Relaxed point defects in Ta2MoOs (Fm-3m)

Each is one defect in a periodic cell, named by the atoms that it adds and removes. Nearby atoms may have rearranged, and its site needn't be the most stable one. Unless it was free, the lattice is the bulk crystal's, which may come from another functional.

One Ta vacancy (Mo16Os16Ta31), relaxed in r2SCAN:
63
Lattice="-6.3773 6.3773 -6.3773 6.3773 6.3773 -6.3773 6.3773 -6.3773 -6.3773" pbc="T T T"
Os 3.185 3.192 -15.934
Mo 6.374 3.192 -15.94
Mo 3.192 6.388 -15.938
Ta 4.776 1.593 -14.342
Ta 7.973 1.6 -14.342
Ta 11.156 1.597 -14.339
Ta 1.592 4.787 -14.339
Ta 4.776 4.787 -14.342
Ta 1.589 7.971 -14.342
Os 6.368 3.192 -12.751
Mo 0.013 0.022 -12.732
Os 3.182 0.006 -12.748
Os 9.57 0.007 -12.748
Os 0.001 3.188 -12.726
Mo 3.166 3.175 -12.732
Mo -0.005 6.374 -12.744
Os 3.182 6.373 -12.748
Ta 4.776 -1.587 -11.161
Ta 7.973 -1.587 -11.154
Ta 11.156 -1.584 -11.158
Mo 1.589 1.6 -11.155
Ta 4.783 1.595 -11.16
Ta 7.973 1.595 -11.159
Ta 4.773 4.787 -11.158
Ta 1.593 7.97 -11.159
Ta 4.776 7.971 -11.154
Ta -1.552 1.633 -11.122
Ta 1.556 4.74 -11.122
Ta -1.574 4.763 -11.137
Os 3.185 -3.18 -9.562
Mo 6.374 -3.185 -9.562
Os 0.001 0.029 -9.567
Mo 3.166 0.022 -9.579
Os 6.368 0.003 -9.562
Os -3.168 3.192 -9.563
Os 3.16 3.188 -9.567
Mo 6.374 3.192 -9.562
Mo -3.186 6.375 -9.562
Os -0.003 6.357 -9.563
Mo 3.178 6.374 -9.561
Ta 1.592 -1.584 -7.967
Ta 4.776 -1.588 -7.968
Ta -1.574 1.617 -7.992
Ta 1.556 1.633 -8.014
Ta 4.773 1.597 -7.967
Ta -4.782 4.79 -7.964
Ta -1.564 4.752 -8.002
Ta 1.571 4.763 -7.992
Ta 4.779 4.79 -7.965
Mo 3.192 -3.183 -6.367
Mo -0.005 0.01 -6.381
Os 3.182 0.007 -6.382
Mo -3.186 3.192 -6.379
Os -0.003 3.192 -6.398
Mo 3.178 3.194 -6.381
Os 6.373 3.198 -6.374
Mo -0.004 6.375 -6.379
Ta 1.589 -1.587 -4.784
Ta 1.593 1.595 -4.785
Ta 4.776 1.6 -4.784
Ta -4.783 4.783 -4.783
Os -0.004 0.003 -3.18
Ta 1.594 1.595 -1.595

One Mo vacancy (Mo15Os16Ta32), relaxed in r2SCAN:
63
Lattice="-6.3773 6.3773 -6.3773 6.3773 6.3773 -6.3773 6.3773 -6.3773 -6.3773" pbc="T T T"
Ta 4.78 4.78 -14.35
Mo 3.183 3.183 -12.755
Os 6.377 3.189 -12.755
Os 3.189 6.377 -12.755
Ta 1.568 1.568 -11.187
Ta 4.782 1.597 -11.157
Ta 7.973 1.597 -11.157
Ta 1.597 4.782 -11.157
Ta 4.78 4.78 -11.159
Ta 1.597 7.973 -11.157
Os 0 0 -9.589
Mo 3.183 0 -9.572
Os 6.377 0 -9.566
Mo 9.572 0 -9.572
Mo 0 3.183 -9.572
Os 3.189 3.189 -9.566
Mo 6.377 3.194 -9.56
Os 0 6.377 -9.566
Mo 3.194 6.377 -9.56
Mo 0 9.572 -9.572
Ta 1.597 -1.597 -7.973
Ta 4.78 -1.595 -7.975
Ta 7.975 -1.595 -7.975
Ta -1.597 1.597 -7.973
Ta 1.597 1.597 -7.973
Ta 4.78 1.595 -7.975
Ta 7.975 1.595 -7.975
Ta -1.595 4.78 -7.975
Ta 1.595 4.78 -7.975
Ta -1.595 7.975 -7.975
Ta 1.595 7.975 -7.975
Ta 4.809 4.809 -7.945
Mo 3.194 -3.194 -6.377
Os 6.377 -3.212 -6.377
Mo 0 0 -6.377
Os 3.189 0 -6.377
Mo 6.377 0 -6.377
Mo -3.194 3.194 -6.377
Os 0 3.189 -6.377
Mo 3.194 3.194 -6.377
Os 6.377 3.212 -6.377
Os -3.212 6.377 -6.377
Mo 0 6.377 -6.377
Os 3.212 6.377 -6.377
Ta 4.809 -4.809 -4.809
Ta 1.597 -1.597 -4.782
Ta 4.78 -1.595 -4.78
Ta -1.597 1.597 -4.782
Ta 1.597 1.597 -4.782
Ta 4.78 1.595 -4.78
Ta -4.809 4.809 -4.809
Ta -1.595 4.78 -4.78
Ta 1.595 4.78 -4.78
Ta 4.809 4.809 -4.809
Os 3.189 -3.189 -3.189
Os 0 0 -3.165
Mo 3.183 0 -3.183
Os -3.189 3.189 -3.189
Mo 0 3.183 -3.183
Os 3.189 3.189 -3.189
Ta 1.568 -1.568 -1.568
Ta -1.568 1.568 -1.568
Ta 1.568 1.568 -1.568

One Os vacancy (Mo16Os15Ta32), relaxed in r2SCAN:
63
Lattice="-6.3773 6.3773 -6.3773 6.3773 6.3773 -6.3773 6.3773 -6.3773 -6.3773" pbc="T T T"
Ta 4.786 4.786 -14.346
Mo 3.189 3.189 -12.754
Os 6.377 3.189 -12.754
Os 3.189 6.377 -12.754
Ta 7.969 1.591 -11.163
Ta 1.591 7.969 -11.163
Ta 1.625 1.625 -11.13
Ta 4.753 1.625 -11.13
Ta 1.625 4.753 -11.13
Ta 4.753 4.753 -11.13
Os 0 0 -9.566
Mo 3.189 0 -9.566
Os 6.377 0 -9.566
Mo 9.566 0 -9.566
Mo 0 3.189 -9.566
Mo 6.377 3.189 -9.566
Os 0 6.377 -9.566
Mo 3.189 6.377 -9.566
Mo 0 9.566 -9.566
Ta 1.591 -1.591 -7.969
Ta 4.786 -1.591 -7.969
Ta 7.969 -1.591 -7.969
Ta -1.591 1.591 -7.969
Ta 1.625 1.625 -8.002
Ta 4.753 1.625 -8.002
Ta 7.969 1.591 -7.969
Ta -1.591 4.786 -7.969
Ta 1.625 4.753 -8.002
Ta 4.753 4.753 -8.002
Ta -1.591 7.969 -7.969
Ta 1.591 7.969 -7.969
Mo 3.189 -3.189 -6.377
Os 6.377 -3.189 -6.377
Mo 0 0 -6.377
Os 3.189 0 -6.377
Mo 6.377 0 -6.377
Mo -3.189 3.189 -6.377
Os 0 3.189 -6.377
Mo 3.189 3.189 -6.378
Os 6.377 3.189 -6.377
Os -3.189 6.377 -6.377
Mo 0 6.377 -6.377
Os 3.189 6.377 -6.377
Ta 4.786 -4.786 -4.786
Ta 1.591 -1.591 -4.786
Ta 4.786 -1.591 -4.786
Ta -1.591 1.591 -4.786
Ta 1.591 1.591 -4.786
Ta 4.786 1.591 -4.786
Ta -4.786 4.786 -4.786
Ta -1.591 4.786 -4.786
Ta 1.591 4.786 -4.786
Ta 4.786 4.786 -4.786
Os 3.189 -3.189 -3.189
Os 0 0 -3.189
Mo 3.189 0 -3.189
Os -3.189 3.189 -3.189
Mo 0 3.189 -3.189
Os 3.189 3.189 -3.189
Ta 1.591 -1.591 -1.591
Ta -1.591 1.591 -1.591
Ta 1.591 1.591 -1.591
Mo 0 0 0
